Relaxed crystal structures

Hf3TiN5 (P63/mmc), relaxed in r2SCAN:
{"group": "P6_3/mmc", "cell": {"a": 3.302, "c": 22.624}, "sites": [["Hf", "2a", 0, 0, 0], ["Hf", "4f", "1/3", "2/3", 0.1208], ["Ti", "2b", 0, 0, 0.25], ["N", "2c", "1/3", "2/3", 0.25], ["N", "4e", 0, 0, 0.1571], ["N", "4f", "1/3", "2/3", 0.5557]]}

Hf3TiN5 (Cm), relaxed in r2SCAN:
{"group": "Cm", "cell": {"a": 10.364, "b": 3.15, "c": 7.955, "beta": 122.48}, "sites": [["Hf", "2a", 0.2, 0, 0.8], ["Hf", "2a", 0.3773, 0, 0.5891], ["Ti", "2a", 0.5467, 0, 0.3611], ["Hf", "2a", 0.7323, 0, 0.1678], ["N", "2a", 0.1576, 0, 0.2892], ["N", "2a", 0.3516, 0, 0.1104], ["N", "2a", 0.589, 0, 0.8576], ["N", "2a", 0.768, 0, 0.6659], ["N", "2a", -0.0345, 0, 0.4766]]}

Hf3TiN5 (Cmcm), relaxed in r2SCAN:
{"group": "Cmcm", "cell": {"a": 3.054, "b": 10.206, "c": 13.084}, "sites": [["Ti", "4a", 0, 0, 0], ["Hf", "8f", 0, 0.2609, 0.1111], ["Hf", "4c", 0, 0.5117, 0.25], ["N", "4c", 0, 0.1623, 0.25], ["N", "8f", 0, 0.3662, 0.546], ["N", "8f", 0, 0.0895, 0.6456]]}

Hf3TiN5 (C2/m), relaxed in r2SCAN:
{"group": "C2/m", "cell": {"a": 5.417, "b": 15.747, "c": 5.403, "beta": 107.74}, "sites": [["Hf", "4g", 0, 0.3023, 0], ["Hf", "2b", 0, 0.5, 0], ["Hf", "2c", 0, 0, 0.5], ["Hf", "4h", 0, 0.1941, 0.5], ["Ti", "4h", 0, 0.4073, 0.5], ["N", "4i", 0.2891, 0, 0.2894], ["N", "8j", 0.2625, 0.2068, 0.2594], ["N", "8j", 0.2345, 0.401, 0.2618]]}

Hf3TiN5 (C2/m), relaxed in r2SCAN:
{"group": "C2/m", "cell": {"a": 5.451, "b": 15.839, "c": 5.34, "beta": 109.06}, "sites": [["Ti", "4g", 0, 0.2956, 0], ["Hf", "2b", 0, 0.5, 0], ["Hf", "2c", 0, 0, 0.5], ["Hf", "4h", 0, 0.195, 0.5], ["Hf", "4h", 0, 0.4001, 0.5], ["N", "4i", 0.2769, 0, 0.2763], ["N", "8j", 0.2594, 0.2078, 0.2485], ["N", "8j", 0.2405, 0.399, 0.2541]]}

Hf3TiN5 (Cm), relaxed in r2SCAN:
{"group": "Cm", "cell": {"a": 10.567, "b": 3.129, "c": 7.794, "beta": 121.63}, "sites": [["Ti", "2a", 0.2, 0, 0.805], ["Hf", "2a", 0.3844, 0, 0.6118], ["Hf", "2a", 0.5553, 0, 0.3694], ["Hf", "2a", 0.7419, 0, 0.1655], ["N", "2a", 0.1683, 0, 0.2957], ["N", "2a", 0.3485, 0, 0.0937], ["N", "2a", 0.5967, 0, 0.8609], ["N", "2a", 0.7704, 0, 0.6809], ["N", "2a", 0.9682, 0, 0.4834]]}

Hf3TiN5 (C2/m), relaxed in r2SCAN:
{"group": "C2/m", "cell": {"a": 10.214, "b": 3.058, "c": 13.886, "beta": 109.93}, "sites": [["Ti", "4i", 0.1582, 0, 0.0528], ["Hf", "4i", 0.4716, 0, 0.1595], ["Hf", "4i", 0.7895, 0, 0.3025], ["Hf", "4i", 0.603, 0, 0.4411], ["N", "2b", 0, 0.5, 0], ["N", "4i", 0.8121, 0, 0.0961], ["N", "4i", 0.1355, 0, 0.1953], ["N", "4i", 0.4361, 0, 0.2985], ["N", "4i", 0.2287, 0, 0.4019], ["N", "2c", 0, 0, 0.5]]}

Hf3TiN5 (C2/m), relaxed in r2SCAN:
{"group": "C2/m", "cell": {"a": 10.223, "b": 3.068, "c": 52.085, "beta": 91.87}, "sites": [["Ti", "4i", 0.866, 0, 0.0122], ["Ti", "4i", 0.5988, 0, 0.0363], ["Ti", "4i", 0.3288, 0, 0.0599], ["Ti", "4i", 0.0647, 0, 0.0852], ["Hf", "4i", 0.8058, 0, 0.1128], ["Hf", "4i", 0.5599, 0, 0.149], ["Hf", "4i", 0.8194, 0, 0.1833], ["Hf", "4i", 0.0861, 0, 0.2129], ["Hf", "4i", 0.3405, 0, 0.2493], ["Hf", "4i", 0.0924, 0, 0.2836], ["Hf", "4i", 0.8354, 0, 0.3135], ["Hf", "4i", 0.5924, 0, 0.3495], ["Hf", "4i", 0.8511, 0, 0.3843], ["Hf", "4i", 0.118, 0, 0.4142], ["Hf", "4i", 0.3742, 0, 0.4498], ["Hf", "4i", 0.1285, 0, 0.4851], ["N", "2b", 0, 0.5, 0], ["N", "4i", 0.2318, 0, 0.0241], ["N", "4i", 0.9659, 0, 0.0485], ["N", "4i", 0.6988, 0, 0.0729], ["N", "4i", 0.4332, 0, 0.0965], ["N", "4i", 0.1605, 0, 0.1213], ["N", "4i", 0.9134, 0, 0.1471], ["N", "4i", 0.1766, 0, 0.1731], ["N", "4i", 0.457, 0, 0.1959], ["N", "4i", 0.7297, 0, 0.2223], ["N", "4i", 0.9862, 0, 0.2476], ["N", "4i", 0.7321, 0, 0.274], ["N", "4i", 0.4607, 0, 0.2971], ["N", "4i", 0.1958, 0, 0.3231], ["N", "4i", 0.9467, 0, 0.3486], ["N", "4i", 0.2082, 0, 0.3748], ["N", "4i", 0.4858, 0, 0.3986], ["N", "4i", 0.7607, 0, 0.4238], ["N", "4i", 0.0195, 0, 0.4495], ["N", "4i", 0.7681, 0, 0.4755], ["N", "2d", 0, 0.5, 0.5]]}

Hf3TiN5 (P-1), relaxed in r2SCAN:
{"group": "P-1", "cell": {"a": 5.476, "b": 5.443, "c": 8.657, "alpha": 66.73, "beta": 66.82, "gamma": 80.77}, "sites": [["Ti", "2i", 0.3751, 0.1778, 0.8703], ["Hf", "2i", 0.3907, 0.1828, 0.3508], ["Hf", "2i", 0.8138, 0.3864, 0.9489], ["Hf", "2i", 0.8069, 0.3976, 0.4495], ["N", "1a", 0, 0, 0], ["N", "1b", 0, 0, 0.5], ["N", "2i", 0.4257, 0.1997, 0.0881], ["N", "2i", 0.4263, 0.2088, 0.5933], ["N", "2i", 0.7858, 0.4384, 0.1925], ["N", "2i", 0.7981, 0.4315, 0.6938]]}

Hf3TiN5 (P21/m), relaxed in r2SCAN:
{"group": "P2_1/m", "cell": {"a": 10.497, "b": 3.158, "c": 26.688, "beta": 84.38}, "sites": [["Hf", "2e", 0.9266, 0.75, 0.0516], ["Hf", "2e", 0.2013, 0.25, 0.0513], ["Hf", "2e", 0.476, 0.75, 0.0511], ["Hf", "2e", 0.8815, 0.25, 0.1544], ["Hf", "2e", 0.3305, 0.25, 0.154], ["Hf", "2e", 0.606, 0.75, 0.1535], ["Hf", "2e", 0.0077, 0.25, 0.2578], ["Hf", "2e", 0.283, 0.75, 0.2563], ["Hf", "2e", 0.7339, 0.75, 0.2559], ["Hf", "2e", 0.1354, 0.25, 0.3589], ["Hf", "2e", 0.4166, 0.75, 0.3572], ["Hf", "2e", 0.6867, 0.25, 0.3586], ["Ti", "2e", 0.2991, 0.25, 0.4559], ["Ti", "2e", 0.5533, 0.75, 0.4565], ["Ti", "2e", 0.8077, 0.25, 0.4546], ["Ti", "2e", 0.047, 0.75, 0.4551], ["N", "2e", 0.6083, 0.75, -0.0131], ["N", "2e", 0.8738, 0.25, -0.0039], ["N", "2e", 0.7951, 0.75, 0.1158], ["N", "2e", 0.012, 0.25, 0.0898], ["N", "2e", 0.2773, 0.75, 0.099], ["N", "2e", 0.5291, 0.25, 0.1068], ["N", "2e", 0.9323, 0.75, 0.2097], ["N", "2e", 0.1975, 0.25, 0.2189], ["N", "2e", 0.4149, 0.75, 0.1926], ["N", "2e", 0.6811, 0.25, 0.2014], ["N", "2e", 0.0858, 0.75, 0.3064], ["N", "2e", 0.3333, 0.25, 0.3132], ["N", "2e", 0.5977, 0.75, 0.3193], ["N", "2e", 0.8176, 0.25, 0.2953], ["N", "2e", 0.2253, 0.75, 0.4066], ["N", "2e", 0.4827, 0.25, 0.4078], ["N", "2e", 0.7317, 0.75, 0.4116], ["N", "2e", 0.9839, 0.25, 0.4153], ["N", "2e", 0.3731, 0.75, 0.4995], ["N", "2e", 0.8739, 0.75, 0.5]]}

Hf3TiN5 (Cm), relaxed in r2SCAN:
{"group": "Cm", "cell": {"a": 13.186, "b": 3.158, "c": 42.556, "beta": 84.69}, "sites": [["Hf", "2a", 0.659, 0, 0.0234], ["Hf", "2a", 0.3513, 0, 0.052], ["Hf", "2a", 0.0434, 0, 0.0799], ["Hf", "2a", 0.3576, 0, 0.1263], ["Hf", "2a", 0.0488, 0, 0.1546], ["Hf", "2a", 0.7408, 0, 0.1826], ["Hf", "2a", 0.0554, 0, 0.2292], ["Hf", "2a", 0.7467, 0, 0.2573], ["Hf", "2a", 0.4383, 0, 0.2854], ["Hf", "2a", 0.7531, 0, 0.332], ["Hf", "2a", 0.4445, 0, 0.3601], ["Hf", "2a", 0.1361, 0, 0.3883], ["Hf", "2a", 0.4508, 0, 0.4347], ["Hf", "2a", 0.1417, 0, 0.463], ["Hf", "2a", 0.8335, 0, 0.4909], ["Hf", "2a", 0.1484, 0, 0.5378], ["Hf", "2a", 0.841, 0, 0.5653], ["Hf", "2a", 0.5324, 0, 0.5943], ["Hf", "2a", 0.8458, 0, 0.6396], ["Hf", "2a", 0.5345, 0, 0.669], ["Hf", "2a", 0.2282, 0, 0.6955], ["Hf", "2a", 0.5466, 0, 0.7425], ["Hf", "2a", 0.243, 0, 0.7686], ["Hf", "2a", 0.3442, 0, 0.9786], ["Ti", "2a", 0.9167, 0, 0.795], ["Ti", "2a", 0.5904, 0, 0.8168], ["Ti", "2a", 0.271, 0, 0.8398], ["Ti", "2a", 0.9486, 0, 0.8615], ["Ti", "2a", 0.626, 0, 0.8845], ["Ti", "2a", 0.3043, 0, 0.9073], ["Ti", "2a", 0.9846, 0, 0.9294], ["Ti", "2a", 0.6509, 0, 0.9527], ["N", "2a", 0.8383, 0, 0.0149], ["N", "2a", 0.5152, 0, 0.0485], ["N", "2a", 0.1881, 0, 0.0552], ["N", "2a", 0.8653, 0, 0.0879], ["N", "2a", 0.5353, 0, 0.1184], ["N", "2a", 0.2129, 0, 0.1513], ["N", "2a", 0.8853, 0, 0.1578], ["N", "2a", 0.5627, 0, 0.1906], ["N", "2a", 0.2329, 0, 0.2213], ["N", "2a", 0.9106, 0, 0.2542], ["N", "2a", 0.583, 0, 0.2605], ["N", "2a", 0.2605, 0, 0.2935], ["N", "2a", 0.9308, 0, 0.3241], ["N", "2a", 0.6084, 0, 0.357], ["N", "2a", 0.2808, 0, 0.3634], ["N", "2a", 0.9582, 0, 0.3963], ["N", "2a", 0.6282, 0, 0.427], ["N", "2a", 0.3058, 0, 0.4597], ["N", "2a", 0.9782, 0, 0.4661], ["N", "2a", 0.6559, 0, 0.4992], ["N", "2a", 0.3267, 0, 0.5297], ["N", "2a", 0.0042, 0, 0.5627], ["N", "2a", 0.6767, 0, 0.5692], ["N", "2a", 0.3537, 0, 0.6019], ["N", "2a", 0.0218, 0, 0.6327], ["N", "2a", 0.6989, 0, 0.6646], ["N", "2a", 0.372, 0, 0.6717], ["N", "2a", 0.0498, 0, 0.7063], ["N", "2a", 0.7194, 0, 0.7342], ["N", "2a", 0.4007, 0, 0.7643], ["N", "2a", 0.0734, 0, 0.7807], ["N", "2a", 0.7536, 0, 0.8052], ["N", "2a", 0.4321, 0, 0.8287], ["N", "2a", 0.1096, 0, 0.8502], ["N", "2a", 0.7872, 0, 0.8735], ["N", "2a", 0.4643, 0, 0.8951], ["N", "2a", 0.143, 0, 0.9183], ["N", "2a", 0.8213, 0, 0.9419], ["N", "2a", 0.4995, 0, 0.9591], ["N", "2a", 0.1734, 0, 0.9856]]}

Hf3TiN5 (Cmc21), relaxed in r2SCAN:
{"group": "Cmc2_1", "cell": {"a": 3.047, "b": 10.263, "c": 13.086}, "sites": [["Hf", "4a", 0, -0.0002, 0.003], ["Ti", "4a", 0, 0.2566, 0.1161], ["Hf", "4a", 0, 0.7397, 0.8842], ["Hf", "4a", 0, 0.5058, 0.2439], ["N", "4a", 0, 0.1617, 0.2436], ["N", "4a", 0, 0.6392, 0.0502], ["N", "4a", 0, 0.3618, 0.9518], ["N", "4a", 0, 0.8991, 0.1469], ["N", "4a", 0, 0.0923, 0.8496]]}

Hf3TiN5 (Cmcm), relaxed in r2SCAN:
{"group": "Cmcm", "cell": {"a": 3.043, "b": 10.34, "c": 13.22}, "sites": [["Hf", "4a", 0, 0, 0], ["Hf", "8f", 0, 0.2597, 0.1189], ["Ti", "4c", 0, 0.5023, 0.25], ["N", "4c", 0, 0.1472, 0.25], ["N", "8f", 0, 0.3616, 0.5449], ["N", "8f", 0, 0.0948, 0.6502]]}

Hf3TiN5 (C2/m), relaxed in r2SCAN:
{"group": "C2/m", "cell": {"a": 10.212, "b": 3.064, "c": 26.086, "beta": 91.81}, "sites": [["Hf", "4i", 0.0942, 0, 0.7006], ["Hf", "4i", 0.1261, 0, 0.0999], ["Hf", "4i", 0.3401, 0, 0.6287], ["Hf", "4i", 0.3522, 0, 0.7695], ["Hf", "4i", 0.3716, 0, 0.0298], ["Hf", "4i", 0.3816, 0, 0.1712], ["Ti", "4i", 0.1355, 0, 0.4767], ["Ti", "4i", 0.4008, 0, 0.4265], ["N", "2a", 0, 0, 0], ["N", "2d", 0, 0.5, 0.5], ["N", "4i", 0.0118, 0, 0.2036], ["N", "4i", 0.0318, 0, 0.4035], ["N", "4i", 0.234, 0, 0.5493], ["N", "4i", 0.2627, 0, 0.8477], ["N", "4i", 0.2688, 0, 0.951], ["N", "4i", 0.2912, 0, 0.2506], ["N", "4i", 0.3052, 0, 0.3541], ["N", "4i", 0.447, 0, 0.6975], ["N", "4i", 0.4792, 0, 0.101]]}
